Relaxed structures from a DFT study of PH3 adsorbed on Si(100)-(2×1), with one NH2 and one H on each dimer, and every NH2 on the same side of the row

They can include metastable forms and reference structures, such as a clean host or a free molecule. Learned potentials proposed many of the starting structures, and made any amorphous part.

A slab (H31N4PSi56), relaxed in r2SCAN+rVV10 with the first 32 atoms held:
92
Lattice="10.8715 0 0 0 10.8715 0 0 0 28" pbc="T T F"
H 0.806 0.806 5.006
H 6.239 0.804 5
H 1.912 1.912 5.006
H 7.35 1.914 5
H 3.524 3.524 5.006
H 8.957 3.522 5
H 4.63 4.63 5.006
H 10.068 4.632 5
H 0.804 6.239 5
H 6.242 6.242 5.006
H 7.348 7.348 5.006
H 1.914 7.35 5
H 3.522 8.957 5
H 8.959 8.959 5.006
H 4.632 10.068 5
H 10.066 10.066 5.006
Si 0 0 5.928
Si 5.436 0 5.928
Si 2.718 2.718 5.928
Si 8.154 2.718 5.928
Si 0 5.436 5.928
Si 5.436 5.436 5.928
Si 2.718 8.154 5.928
Si 8.154 8.154 5.928
Si 4.077 1.359 7.287
Si 9.513 1.359 7.287
Si 1.359 4.077 7.287
Si 6.795 4.077 7.287
Si 4.077 6.795 7.287
Si 9.513 6.795 7.287
Si 1.359 9.513 7.287
Si 6.795 9.513 7.287
Si 8.129 0.024 8.643
Si 5.457 2.696 8.644
Si 10.851 2.741 8.644
Si 8.176 5.414 8.643
Si 2.695 5.457 8.645
Si 0.023 8.131 8.643
Si 5.413 8.179 8.644
Si 2.741 10.85 8.644
Si 1.363 1.361 9.922
Si 4.077 4.076 9.924
Si 6.796 6.798 9.918
Si 9.511 9.513 9.917
Si 6.791 1.358 10.082
Si 9.513 4.078 10.08
Si 1.359 6.794 10.081
Si 4.077 9.514 10.083
Si 2.727 2.711 11.247
Si 5.439 5.439 11.236
Si 8.158 8.151 11.238
Si 0 10.87 11.231
Si 8.158 2.712 11.476
Si 0.007 5.43 11.48
Si 2.724 8.147 11.478
Si 5.441 10.865 11.487
Si 9.603 1.296 12.724
Si 4.011 1.422 12.744
Si 1.452 4.013 12.73
Si 6.729 4.15 12.715
Si 4.171 6.737 12.731
Si 9.443 6.861 12.725
Si 6.889 9.448 12.731
Si 1.285 9.579 12.712
Si 2.195 0.499 13.933
Si 4.933 3.235 13.933
Si 7.643 5.942 13.935
Si 10.365 8.66 13.934
Si 0.518 2.237 13.966
Si 3.24 4.96 13.969
Si 5.959 7.678 13.978
Si 8.68 10.391 13.968
H 2.534 0.094 15.333
H 5.343 2.891 15.333
H 8.024 5.557 15.332
H 10.751 8.286 15.334
N 8.377 0.017 15.615
N 0.208 2.722 15.614
N 2.929 5.453 15.614
N 5.655 8.175 15.613
H 7.81 0.85 15.714
H 10.589 3.6 15.729
H 2.432 6.328 15.727
H 5.316 9.116 15.77
H 10.634 2.022 16.197
H 2.502 4.755 16.211
H 5.17 7.523 16.216
H 7.987 10.17 16.216
H 3.824 1.619 17.119
P 4.854 0.654 17.22
H 5.729 1.518 17.929
H 4.33 0.075 18.406

A slab (H31N4PSi56), relaxed in r2SCAN+rVV10 with the first 32 atoms held:
92
Lattice="10.8715 0 0 0 10.8715 0 0 0 28" pbc="T T F"
H 0.806 0.806 5.006
H 6.239 0.804 5
H 1.912 1.912 5.006
H 7.35 1.914 5
H 3.524 3.524 5.006
H 8.957 3.522 5
H 4.63 4.63 5.006
H 10.068 4.632 5
H 0.804 6.239 5
H 6.242 6.242 5.006
H 7.348 7.348 5.006
H 1.914 7.35 5
H 3.522 8.957 5
H 8.959 8.959 5.006
H 4.632 10.068 5
H 10.066 10.066 5.006
Si 0 0 5.928
Si 5.436 0 5.928
Si 2.718 2.718 5.928
Si 8.154 2.718 5.928
Si 0 5.436 5.928
Si 5.436 5.436 5.928
Si 2.718 8.154 5.928
Si 8.154 8.154 5.928
Si 4.077 1.359 7.287
Si 9.513 1.359 7.287
Si 1.359 4.077 7.287
Si 6.795 4.077 7.287
Si 4.077 6.795 7.287
Si 9.513 6.795 7.287
Si 1.359 9.513 7.287
Si 6.795 9.513 7.287
Si 8.132 0.023 8.644
Si 5.458 2.7 8.644
Si 10.849 2.74 8.642
Si 8.17 5.416 8.645
Si 2.696 5.461 8.646
Si 0.027 8.131 8.643
Si 5.411 8.176 8.644
Si 2.742 10.843 8.642
Si 1.359 1.352 9.913
Si 4.082 4.086 9.924
Si 6.785 6.793 9.928
Si 9.519 9.513 9.916
Si 6.793 1.36 10.078
Si 9.512 4.079 10.075
Si 1.366 6.802 10.086
Si 4.072 9.504 10.084
Si 2.73 2.703 11.219
Si 8.164 8.147 11.226
Si 0.007 10.867 11.242
Si 5.426 5.445 11.268
Si 8.161 2.715 11.473
Si 0.004 5.436 11.469
Si 2.728 8.146 11.506
Si 5.439 10.86 11.469
Si 9.599 1.296 12.723
Si 4.013 1.423 12.714
Si 1.444 3.998 12.687
Si 6.731 4.141 12.725
Si 9.449 6.867 12.72
Si 6.89 9.447 12.704
Si 1.287 9.583 12.741
Si 4.155 6.729 12.792
Si 2.211 0.52 13.937
Si 4.93 3.221 13.922
Si 7.658 5.936 13.934
Si 10.35 8.665 13.942
Si 0.518 2.243 13.953
Si 3.191 4.914 13.969
Si 5.988 7.681 13.976
Si 8.665 10.392 13.96
H 2.597 0.171 15.342
H 5.301 2.835 15.323
H 8.042 5.564 15.335
H 10.695 8.289 15.346
N 8.343 0.015 15.6
N 0.217 2.785 15.59
N 2.563 5.259 15.553
N 5.792 8.25 15.615
H 7.855 0.893 15.715
H 10.479 3.591 15.67
H 5.278 9.116 15.723
H 1.981 4.523 15.94
H 2.4 8.427 15.89
H 10.76 2.072 16.23
H 7.907 10.186 16.188
H 3.2 5.6 16.262
H 5.473 7.596 16.318
P 2.646 8.112 17.248
H 1.292 7.795 17.514
H 2.516 9.457 17.683

A slab (H31N4PSi56), relaxed in r2SCAN+rVV10 with the first 32 atoms held:
92
Lattice="10.8715 0 0 0 10.8715 0 0 0 28" pbc="T T F"
H 0.806 0.806 5.006
H 6.239 0.804 5
H 1.912 1.912 5.006
H 7.35 1.914 5
H 3.524 3.524 5.006
H 8.957 3.522 5
H 4.63 4.63 5.006
H 10.068 4.632 5
H 0.804 6.239 5
H 6.242 6.242 5.006
H 7.348 7.348 5.006
H 1.914 7.35 5
H 3.522 8.957 5
H 8.959 8.959 5.006
H 4.632 10.068 5
H 10.066 10.066 5.006
Si 0 0 5.928
Si 5.436 0 5.928
Si 2.718 2.718 5.928
Si 8.154 2.718 5.928
Si 0 5.436 5.928
Si 5.436 5.436 5.928
Si 2.718 8.154 5.928
Si 8.154 8.154 5.928
Si 4.077 1.359 7.287
Si 9.513 1.359 7.287
Si 1.359 4.077 7.287
Si 6.795 4.077 7.287
Si 4.077 6.795 7.287
Si 9.513 6.795 7.287
Si 1.359 9.513 7.287
Si 6.795 9.513 7.287
Si 8.133 0.023 8.644
Si 5.458 2.698 8.644
Si 10.849 2.74 8.644
Si 8.174 5.414 8.644
Si 2.696 5.461 8.643
Si 0.025 8.132 8.643
Si 5.411 8.177 8.644
Si 2.74 10.847 8.644
Si 1.359 1.356 9.92
Si 4.079 4.083 9.92
Si 6.791 6.795 9.921
Si 9.517 9.514 9.92
Si 6.794 1.358 10.079
Si 9.512 4.077 10.079
Si 1.363 6.798 10.083
Si 4.074 9.51 10.084
Si 2.722 2.717 11.229
Si 5.434 5.44 11.249
Si 8.157 8.152 11.231
Si 0.007 10.866 11.244
Si 8.158 2.711 11.476
Si 0.008 5.43 11.473
Si 2.726 8.146 11.493
Si 5.441 10.863 11.476
Si 9.602 1.296 12.727
Si 4.009 1.429 12.713
Si 1.453 4.014 12.719
Si 6.727 4.142 12.722
Si 9.445 6.862 12.712
Si 6.888 9.448 12.723
Si 1.292 9.579 12.74
Si 4.17 6.734 12.757
Si 2.209 0.523 13.93
Si 4.931 3.218 13.934
Si 7.657 5.934 13.93
Si 10.351 8.657 13.935
Si 0.518 2.245 13.962
Si 3.238 4.94 13.976
Si 5.983 7.67 13.98
Si 8.672 10.392 13.967
H 2.605 0.19 15.336
H 5.307 2.833 15.332
H 8.042 5.559 15.329
H 10.702 8.263 15.336
N 8.363 0.005 15.613
N 0.215 2.738 15.608
N 2.911 5.38 15.631
N 5.758 8.163 15.635
H 7.864 0.877 15.733
H 10.592 3.612 15.728
H 2.356 6.215 15.768
H 5.227 9.008 15.801
H 2.419 8.483 15.893
H 10.668 2.038 16.209
H 2.529 4.639 16.208
H 7.935 10.171 16.203
H 5.441 7.45 16.28
P 2.612 8.911 17.233
H 1.325 9.502 17.309
H 2.174 7.677 17.785

A slab (H31N4PSi56), relaxed in r2SCAN+rVV10 with the first 32 atoms held:
92
Lattice="10.8715 0 0 0 10.8715 0 0 0 28" pbc="T T F"
H 0.806 0.806 5.006
H 6.239 0.804 5
H 1.912 1.912 5.006
H 7.35 1.914 5
H 3.524 3.524 5.006
H 8.957 3.522 5
H 4.63 4.63 5.006
H 10.068 4.632 5
H 0.804 6.239 5
H 6.242 6.242 5.006
H 7.348 7.348 5.006
H 1.914 7.35 5
H 3.522 8.957 5
H 8.959 8.959 5.006
H 4.632 10.068 5
H 10.066 10.066 5.006
Si 0 0 5.928
Si 5.436 0 5.928
Si 2.718 2.718 5.928
Si 8.154 2.718 5.928
Si 0 5.436 5.928
Si 5.436 5.436 5.928
Si 2.718 8.154 5.928
Si 8.154 8.154 5.928
Si 4.077 1.359 7.287
Si 9.513 1.359 7.287
Si 1.359 4.077 7.287
Si 6.795 4.077 7.287
Si 4.077 6.795 7.287
Si 9.513 6.795 7.287
Si 1.359 9.513 7.287
Si 6.795 9.513 7.287
Si 8.131 0.022 8.644
Si 5.456 2.696 8.644
Si 10.849 2.743 8.643
Si 8.178 5.414 8.643
Si 2.693 5.459 8.644
Si 0.023 8.13 8.644
Si 5.415 8.177 8.643
Si 2.74 10.851 8.644
Si 1.361 1.365 9.921
Si 4.073 4.077 9.921
Si 6.798 6.796 9.919
Si 9.513 9.51 9.919
Si 6.794 1.359 10.079
Si 9.516 4.08 10.083
Si 1.356 6.792 10.084
Si 4.075 9.512 10.079
Si 0.004 -0.001 11.23
Si 2.717 2.722 11.249
Si 5.439 5.434 11.231
Si 8.16 8.148 11.244
Si 8.162 2.713 11.474
Si 0.008 5.428 11.493
Si 2.723 8.145 11.476
Si 5.441 10.864 11.476
Si 9.606 1.297 12.72
Si 4.009 1.424 12.722
Si 6.727 4.145 12.712
Si 4.169 6.73 12.723
Si 9.444 6.861 12.74
Si 6.884 9.45 12.727
Si 1.291 9.583 12.714
Si 1.451 4.016 12.757
Si 2.213 0.499 13.934
Si 4.938 3.216 13.93
Si 7.633 5.939 13.935
Si 10.361 8.676 13.931
Si 0.521 2.223 13.977
Si 3.264 4.953 13.979
Si 5.953 7.674 13.967
Si 8.671 10.399 13.962
H 2.59 0.115 15.332
H 5.323 2.841 15.329
H 7.985 5.545 15.336
H 10.757 8.341 15.336
N 8.365 0.021 15.607
N 0.197 2.664 15.632
N 3.037 5.446 15.633
N 5.645 8.161 15.613
H 7.876 0.899 15.726
H 5.146 9.034 15.732
H 10.513 3.499 15.77
H 2.516 6.297 15.798
H 10.565 5.757 15.902
H 10.689 1.923 16.211
H 5.22 7.457 16.205
H 7.94 10.195 16.207
H 2.71 4.736 16.277
P 10.767 6.191 17.238
H 9.48 6.779 17.321
H 10.336 4.958 17.798
